Relaxed structures from a DFT study of interstitial Cu at the As core of the 90° Shockley partial in GaAs (F-43m)

They can include metastable forms and reference structures, such as a clean host or a free molecule. Learned potentials proposed many of the starting structures, and made any amorphous part.

The host after the guest has left (288 As and 288 Ga atoms), relaxed in r2SCAN:
576
Lattice="19.6274 -19.6999 0.0151 21.968 19.6999 -0.0305 0 0 16.0337" pbc="T T T"
Ga 22.701 -15.985 0.04
As 15.669 -13.544 0.032
As 22.609 -13.531 0.023
Ga 17.985 -12.717 0.029
Ga 24.891 -12.662 0.007
As 10.972 -10.269 0.014
As 17.968 -10.256 0.018
Ga 13.307 -9.441 0.006
Ga 20.287 -9.433 0.01
As 20.336 -6.976 0.006
Ga 15.706 -6.157 0.006
Ga 8.603 -6.127 0.02
As 36.292 -3.815 -0.004
As 8.516 -3.661 0.029
As 15.833 -3.697 0.001
Ga 31.878 -3.041 0.031
Ga 3.83 -2.867 0.035
Ga 18.198 -2.883 0
As 18.529 -0.437 -0.005
Ga 36.015 0.43 0.027
As 35.423 2.839 0.039
As 7.613 2.9 -0.005
Ga 37.741 3.696 0.036
Ga 32.914 6.935 -0.02
Ga 19.002 6.983 -0.008
As 19.031 9.426 -0.001
As 25.944 9.445 -0.014
Ga 21.327 10.26 -0.008
Ga 28.271 10.261 -0.019
As 21.299 12.712 0.003
As 28.252 12.73 -0.012
Ga 16.718 13.45 -0.013
Ga 23.597 13.543 0
As 23.5 15.998 0.011
Ga 18.897 16.796 0.016
As 20.413 -16.827 0.056
As 3.491 -0.412 0.106
As 38.298 -0.439 0.076
Ga 1.145 0.423 0.096
Ga 7.896 0.431 0.083
As 32.431 -0.656 0.304
Ga 13.888 0.614 0.251
Ga 11.62 0.62 1.337
As 34.621 -0.654 1.689
As 12.242 -3.583 1.867
As 28.737 -0.42 1.932
As 10.953 2.939 1.904
Ga 26.962 3.688 1.947
Ga 8.692 7.033 1.95
As 19.139 -13.556 2.035
As 26.034 -13.49 1.996
Ga 14.436 -12.782 2.032
Ga 21.446 -12.718 2.025
As 14.455 -10.291 2.021
As 21.431 -10.262 2.014
As 28.303 -10.237 1.984
Ga 16.788 -9.456 2.024
Ga 30.609 -9.476 1.992
Ga 9.812 -9.41 2.022
Ga 23.736 -9.419 2.008
As 16.842 -6.984 2.024
As 23.782 -6.968 2.001
As 30.606 -7.049 1.992
As 9.832 -6.912 2.018
Ga 32.919 -6.352 2.012
Ga 19.181 -6.166 2.013
Ga 12.18 -6.074 1.953
Ga 26.091 -6.14 1.989
As 32.914 -3.947 2.017
As 5.037 -3.671 2.044
As 19.313 -3.704 2.017
As 26.199 -3.689 1.983
Ga 35.136 -3.046 1.985
Ga 21.656 -2.866 1.998
Ga 28.513 -2.874 1.98
Ga 14.68 -2.832 1.985
As 21.939 -0.415 1.998
Ga 17.487 0.412 2.016
Ga 24.286 0.429 1.959
Ga 31.035 0.395 1.984
As 31.614 2.803 1.985
As 4.227 2.879 2.025
As 17.707 2.862 1.991
As 24.597 2.877 1.973
Ga 34.05 3.564 2.002
Ga 20.016 3.692 1.993
Ga 6.477 3.773 1.976
Ga 13.201 3.826 1.969
As 20.125 6.145 1.993
As 34.062 6.065 1.99
As 13.261 6.242 1.989
As 27.062 6.156 1.973
Ga 15.575 6.972 1.985
Ga 22.435 6.982 1.989
Ga 29.41 6.952 1.962
As 15.589 9.402 1.976
As 22.476 9.441 1.996
As 29.452 9.438 1.979
Ga 17.878 10.235 2
Ga 24.789 10.271 1.994
As 17.848 12.681 2.01
As 24.77 12.732 2.004
Ga 20.133 13.522 2.005
Ga 27.086 13.564 2.001
As 20.032 15.967 2.024
Ga 22.305 16.81 2.015
As 21.98 19.261 2.046
As 16.934 -16.886 2.068
Ga 19.233 -16.011 2.064
Ga 7.354 -2.805 2.075
As 15.179 -0.411 2.062
Ga 4.643 0.434 2.102
As 7.034 -0.347 2.218
Ga 39.247 0.347 2.177
As 11.758 -0.369 3.671
Ga 11.18 -2.771 3.924
Ga 9.847 3.817 3.936
As 9.836 6.243 3.943
Ga 22.706 -15.986 4.04
As 15.585 -13.669 4.034
As 22.606 -13.535 4.025
Ga 17.922 -12.79 4.032
Ga 24.898 -12.695 4.013
As 10.969 -10.279 4.027
As 17.938 -10.313 4.022
As 24.876 -10.245 4.008
Ga 20.262 -9.467 4.017
Ga 13.293 -9.417 4.014
Ga 27.175 -9.422 3.992
As 20.324 -7.003 4.012
As 27.201 -6.978 3.994
As 13.325 -6.921 3.992
Ga 22.642 -6.155 4.003
Ga 29.508 -6.193 3.992
Ga 15.681 -6.132 4.025
Ga 8.678 -6.022 4.029
As 15.78 -3.66 4.033
As 22.774 -3.699 4
As 29.567 -3.745 3.988
As 36.274 -3.738 4.037
As 8.705 -3.508 4.038
Ga 31.864 -2.979 3.98
Ga 3.797 -2.882 4.04
Ga 18.164 -2.868 4.017
Ga 25.095 -2.858 3.987
As 32.006 -0.51 3.974
As 37.912 -0.471 4.044
As 25.357 -0.405 3.98
Ga 34.329 0.326 4.023
Ga 20.839 0.415 4.024
Ga 27.679 0.437 3.953
As 35.161 2.687 4.024
As 14.28 2.88 3.958
As 21.134 2.864 3.997
As 28.068 2.876 3.982
As 7.564 2.998 3.999
Ga 37.624 3.524 4.023
Ga 16.583 3.679 3.991
Ga 23.467 3.705 3.985
Ga 30.451 3.668 3.987
As 16.683 6.127 3.989
As 30.546 6.137 3.992
As 23.584 6.166 3.991
Ga 32.902 6.922 4.003
Ga 12.132 7.024 3.992
Ga 18.984 6.956 3.996
Ga 25.914 6.994 3.983
As 12.13 9.445 3.986
As 19.018 9.407 3.998
As 25.965 9.463 3.992
Ga 14.455 10.165 3.987
Ga 21.316 10.248 4.001
Ga 28.296 10.299 3.985
As 14.451 12.579 3.982
As 21.283 12.703 4.01
As 28.311 12.784 3.994
Ga 16.694 13.509 4.008
Ga 23.582 13.53 4.007
As 23.472 15.984 4.019
Ga 18.908 16.879 4.02
As 20.42 -16.838 4.055
As 3.447 -0.427 4.058
As 18.489 -0.42 4.069
Ga 1.101 0.404 4.072
Ga 14.06 0.414 4.058
Ga 8.06 0.615 4.275
Ga 10.323 0.615 5.355
As 32.905 -3.964 5.944
Ga 30.989 0.363 5.943
As 10.935 2.937 5.917
Ga 19.22 -16.023 6.041
As 19.128 -13.565 6.035
As 26.032 -13.492 6.028
Ga 14.427 -12.793 6.029
Ga 21.438 -12.726 6.026
As 14.451 -10.3 6.012
As 21.425 -10.269 6.021
As 28.302 -10.248 5.992
Ga 16.785 -9.467 6.021
Ga 30.604 -9.478 6.001
Ga 9.811 -9.407 6.028
Ga 23.73 -9.424 6.007
As 30.603 -7.054 5.994
As 16.846 -6.997 6.014
As 23.775 -6.972 6.008
As 9.831 -6.912 6.032
Ga 32.918 -6.369 5.981
Ga 19.183 -6.172 6.014
Ga 12.177 -6.073 6.013
Ga 26.084 -6.146 5.997
As 5.019 -3.7 6.028
As 19.318 -3.712 6.01
As 26.185 -3.694 5.997
As 12.233 -3.578 6.01
Ga 21.661 -2.872 6.008
Ga 28.492 -2.883 5.985
Ga 7.327 -2.829 6.024
As 21.963 -0.422 6.015
As 28.693 -0.427 5.992
Ga 39.143 0.33 5.985
Ga 24.29 0.436 6.003
As 31.574 2.786 6.004
As 4.224 2.888 6.027
As 17.686 2.856 6.004
As 24.585 2.885 6
Ga 34.009 3.541 6.029
Ga 13.226 3.731 5.97
Ga 20.008 3.682 6.001
Ga 26.934 3.713 5.995
Ga 6.487 3.772 6.027
As 34.053 6.049 6.023
As 20.12 6.139 6
As 13.25 6.173 5.985
As 27.052 6.175 5.998
Ga 15.561 6.942 5.993
Ga 8.695 7.018 5.962
Ga 22.433 6.973 5.998
Ga 29.392 6.991 5.995
As 15.589 9.372 5.992
As 22.473 9.431 6.002
As 29.444 9.464 5.999
Ga 17.874 10.223 5.997
Ga 24.788 10.257 6
As 17.847 12.67 5.999
As 24.764 12.716 6.005
Ga 20.126 13.526 6.015
Ga 27.079 13.54 5.998
As 20.022 15.976 6.023
Ga 22.297 16.82 6.024
As 21.937 19.268 6.049
As 16.911 -16.895 6.057
Ga 35.108 -3.038 6.08
Ga 14.645 -2.802 6.06
As 6.789 -0.409 6.11
Ga 4.495 0.436 6.065
Ga 17.326 0.414 6.074
As 14.927 -0.348 6.199
As 34.548 -0.644 6.412
As 32.315 -0.689 7.665
As 10.195 -0.397 7.676
Ga 31.875 -3.089 7.929
Ga 10.837 -2.796 7.925
Ga 9.861 3.789 7.935
As 20.416 -16.831 8.044
Ga 22.703 -15.987 8.04
As 15.642 -13.57 8.039
As 22.607 -13.533 8.03
Ga 17.966 -12.733 8.038
Ga 24.889 -12.666 8.018
As 10.969 -10.268 8.039
As 17.957 -10.269 8.031
As 24.872 -10.226 8.014
Ga 13.303 -9.443 8.018
Ga 20.279 -9.441 8.026
Ga 27.175 -9.421 7.995
As 13.355 -6.962 7.996
As 20.33 -6.982 8.023
As 27.203 -6.98 7.998
Ga 15.705 -6.159 8.021
Ga 29.511 -6.209 7.996
Ga 8.605 -6.127 8.037
Ga 22.651 -6.146 8.017
As 29.565 -3.767 7.978
As 8.519 -3.662 8.045
As 15.833 -3.698 8.018
As 22.778 -3.69 8.019
Ga 3.831 -2.871 8.043
Ga 18.197 -2.884 8.021
Ga 25.103 -2.851 8.011
As 18.527 -0.437 8.021
As 25.37 -0.399 8.023
Ga 20.862 0.415 8.017
Ga 27.697 0.441 8.026
As 35.36 2.813 8.036
As 7.615 2.898 8.011
As 21.129 2.864 8.01
As 28.074 2.883 8.007
As 14.341 2.998 8.008
Ga 16.635 3.743 8.006
Ga 23.461 3.703 8.014
Ga 30.453 3.687 7.993
Ga 37.706 3.665 8.02
As 9.829 6.22 7.963
As 16.706 6.174 8.006
As 23.575 6.16 8.009
As 30.547 6.151 8.005
Ga 32.903 6.937 8.02
Ga 12.129 6.998 7.986
Ga 19.002 6.984 8.002
Ga 25.903 6.981 8.013
As 12.127 9.427 7.987
As 19.029 9.429 8.003
As 25.945 9.443 8.012
Ga 14.446 10.165 7.99
Ga 21.327 10.257 8.006
Ga 28.271 10.261 8.015
As 14.439 12.585 7.979
As 21.298 12.709 8.01
As 28.254 12.729 8.012
Ga 16.711 13.438 8.018
Ga 23.597 13.539 8.011
As 23.5 15.994 8.014
Ga 18.872 16.8 8.036
As 36.274 -3.825 8.062
As 3.486 -0.415 8.102
As 38.102 -0.45 8.114
Ga 1.136 0.417 8.055
Ga 7.902 0.43 8.097
Ga 35.722 0.383 8.265
Ga 13.889 0.615 8.265
Ga 11.618 0.62 9.358
Ga 31.338 0.386 9.768
As 12.242 -3.583 9.884
As 28.947 -0.414 9.935
As 31.711 2.816 9.941
As 10.951 2.939 9.923
Ga 19.268 -15.987 10.048
As 19.158 -13.534 10.04
As 26.035 -13.488 10.009
Ga 14.46 -12.755 10.047
Ga 21.462 -12.704 10.033
As 14.465 -10.271 10.033
As 21.444 -10.249 10.028
As 28.305 -10.235 9.998
Ga 30.612 -9.474 10.006
Ga 9.812 -9.404 10.047
Ga 16.799 -9.442 10.038
Ga 23.748 -9.409 10.024
As 16.848 -6.973 10.04
As 23.797 -6.957 10.018
As 30.614 -7.047 10.003
As 9.832 -6.908 10.037
Ga 32.929 -6.351 9.995
Ga 19.187 -6.158 10.031
Ga 12.181 -6.074 9.968
Ga 26.109 -6.129 10.006
As 32.927 -3.946 9.953
As 19.318 -3.698 10.037
As 26.234 -3.674 10.002
Ga 21.662 -2.86 10.028
Ga 28.557 -2.858 9.985
Ga 14.678 -2.833 10.001
As 21.948 -0.41 10.043
Ga 17.479 0.414 10.037
Ga 24.301 0.43 10.047
Ga 39.332 0.426 10.024
As 4.225 2.882 10.032
As 17.703 2.864 10.012
As 24.6 2.88 10.022
Ga 34.145 3.582 10.034
Ga 20.011 3.695 10.015
Ga 26.965 3.693 10.036
Ga 6.476 3.775 9.989
Ga 13.2 3.826 9.989
As 20.122 6.149 10.008
As 34.093 6.079 10.023
As 13.259 6.243 10.01
As 27.062 6.16 10.021
Ga 8.693 7.034 9.964
Ga 15.573 6.975 10.01
Ga 22.431 6.985 10.012
Ga 29.411 6.954 10.036
As 15.587 9.406 10.009
As 22.475 9.442 10.013
As 29.453 9.44 10.022
Ga 17.884 10.217 10.014
Ga 24.787 10.274 10.015
As 17.861 12.657 10.023
As 24.771 12.734 10.018
Ga 20.14 13.513 10.016
Ga 27.087 13.567 10.019
As 20.043 15.965 10.022
Ga 22.316 16.81 10.016
As 22.019 19.27 10.023
As 16.966 -16.829 10.052
As 5.039 -3.669 10.056
Ga 35.158 -3.071 10.09
Ga 7.356 -2.803 10.088
As 15.173 -0.411 10.081
Ga 4.647 0.438 10.097
As 7.037 -0.345 10.229
As 34.744 -0.663 10.383
As 32.509 -0.63 11.634
As 11.753 -0.369 11.69
Ga 31.906 -3.024 11.935
Ga 11.178 -2.771 11.941
As 15.679 -13.541 12.048
As 22.616 -13.524 12.039
Ga 17.996 -12.714 12.046
Ga 24.907 -12.686 12.028
As 10.977 -10.271 12.045
As 17.977 -10.256 12.038
As 24.887 -10.235 12.024
Ga 13.302 -9.406 12.03
Ga 20.296 -9.431 12.033
Ga 27.187 -9.41 12.008
As 20.348 -6.975 12.028
As 27.222 -6.966 12.009
As 13.328 -6.913 12.008
Ga 29.528 -6.17 12.003
Ga 15.685 -6.125 12.041
Ga 22.667 -6.135 12.022
Ga 8.677 -6.017 12.047
As 22.807 -3.682 12.017
As 29.588 -3.722 12.006
Ga 18.164 -2.865 12.036
Ga 25.136 -2.84 12.013
As 25.506 -0.404 12
Ga 20.829 0.419 12.05
As 28.156 2.829 12.016
As 35.449 2.817 12.024
As 14.275 2.88 11.977
As 21.128 2.869 12.019
As 7.558 3.003 12.016
Ga 30.572 3.548 12.015
Ga 16.577 3.681 12.011
Ga 23.461 3.712 12.018
Ga 37.754 3.702 12.027
Ga 9.842 3.823 11.954
As 16.68 6.129 12.011
As 30.597 6.062 12.025
As 23.579 6.172 12.014
As 9.836 6.25 11.961
Ga 32.928 6.933 12.026
Ga 12.131 7.034 12.011
Ga 18.983 6.951 12.014
Ga 25.907 7.004 12.014
As 19.021 9.399 12.015
As 12.131 9.459 12.006
As 25.963 9.471 12.016
Ga 14.446 10.205 12.012
Ga 21.316 10.246 12.017
Ga 28.295 10.306 12.015
As 14.441 12.631 12.009
As 21.29 12.701 12.022
As 28.309 12.791 12.017
Ga 16.728 13.445 12.038
Ga 23.587 13.534 12.02
As 23.481 15.99 12.026
Ga 18.911 16.794 12.033
As 20.426 -16.817 12.061
Ga 22.715 -15.976 12.052
As 36.304 -3.82 12.084
As 15.779 -3.655 12.05
As 8.703 -3.503 12.056
Ga 3.805 -2.876 12.051
As 3.469 -0.418 12.059
As 18.481 -0.417 12.088
As 38.342 -0.437 12.061
Ga 1.142 0.432 12.054
Ga 14.054 0.414 12.077
Ga 27.926 0.358 12.075
Ga 36.058 0.399 12.104
Ga 8.052 0.62 12.294
Ga 10.315 0.616 13.371
As 10.931 2.938 13.934
As 26.036 -13.482 14.047
Ga 21.464 -12.707 14.048
As 14.481 -10.252 14.032
As 21.443 -10.251 14.039
As 28.316 -10.227 14.011
Ga 9.812 -9.405 14.042
Ga 16.812 -9.435 14.04
Ga 23.746 -9.411 14.026
Ga 30.618 -9.437 14.02
As 16.86 -6.973 14.032
As 23.795 -6.96 14.025
As 30.628 -7.004 14.016
As 9.83 -6.91 14.048
Ga 19.197 -6.156 14.03
Ga 32.932 -6.248 14.018
Ga 12.177 -6.073 14.032
Ga 26.106 -6.133 14.015
As 32.926 -3.813 14.007
As 5.014 -3.691 14.047
As 19.33 -3.7 14.024
As 26.232 -3.689 14.012
As 12.231 -3.578 14.028
Ga 21.674 -2.863 14.017
Ga 7.324 -2.823 14.043
Ga 28.524 -2.793 14.007
As 29.165 -0.457 14.01
As 21.991 -0.416 14.013
Ga 24.337 0.424 13.984
Ga 32.704 0.364 14.014
As 31.895 2.742 14.008
As 4.216 2.896 14.049
As 17.681 2.855 14.021
As 24.612 2.879 14.004
Ga 34.228 3.639 14.034
Ga 13.223 3.733 13.987
Ga 19.999 3.685 14.018
Ga 26.977 3.695 13.995
Ga 6.483 3.779 14.047
As 20.116 6.142 14.02
As 34.141 6.117 14.024
As 13.248 6.178 14.002
As 27.064 6.162 14.006
Ga 8.701 7.035 13.981
Ga 15.554 6.956 14.011
Ga 22.426 6.979 14.015
Ga 29.413 6.956 13.999
As 15.583 9.391 14.01
As 22.47 9.437 14.02
As 29.453 9.441 14.01
Ga 17.883 10.202 14.022
Ga 24.782 10.267 14.018
As 17.871 12.64 14.03
As 24.761 12.726 14.023
Ga 20.143 13.518 14.031
Ga 27.075 13.551 14.015
As 20.052 15.972 14.043
Ga 22.325 16.819 14.041
As 16.96 -16.827 14.083
Ga 19.263 -15.991 14.073
As 19.159 -13.534 14.057
Ga 14.493 -12.727 14.05
Ga 35.166 -2.934 14.054
Ga 14.642 -2.803 14.078
As 35.044 -0.46 14.071
As 6.78 -0.403 14.129
Ga 4.485 0.442 14.089
Ga 17.316 0.413 14.091
Ga 39.366 0.428 14.096
As 22.065 19.284 14.061
As 14.92 -0.349 14.216
As 10.19 -0.396 15.693
Ga 10.834 -2.795 15.943
Ga 27.795 0.366 15.858
As 24.877 -10.222 16.034
Ga 27.18 -9.412 16.016
As 13.356 -6.96 16.016
As 27.213 -6.971 16.02
Ga 29.517 -6.179 16.024
Ga 22.656 -6.143 16.029
As 22.785 -3.689 16.027
As 29.567 -3.74 16.009
Ga 25.111 -2.848 16.003
As 25.42 -0.406 15.991
Ga 20.863 0.414 16.009
As 28.122 2.831 15.977
As 21.13 2.864 16.017
As 14.34 2.997 16.023
Ga 30.528 3.584 15.968
Ga 16.633 3.743 16.02
Ga 23.463 3.701 16.004
Ga 9.859 3.794 15.952
As 30.578 6.085 15.984
As 9.83 6.226 15.98
As 16.706 6.174 16.016
As 23.574 6.16 16.015
Ga 12.129 7.008 16.002
Ga 25.902 6.982 16.009
As 12.128 9.441 16.003
Ga 14.441 10.199 16.006
As 14.433 12.629 16.004
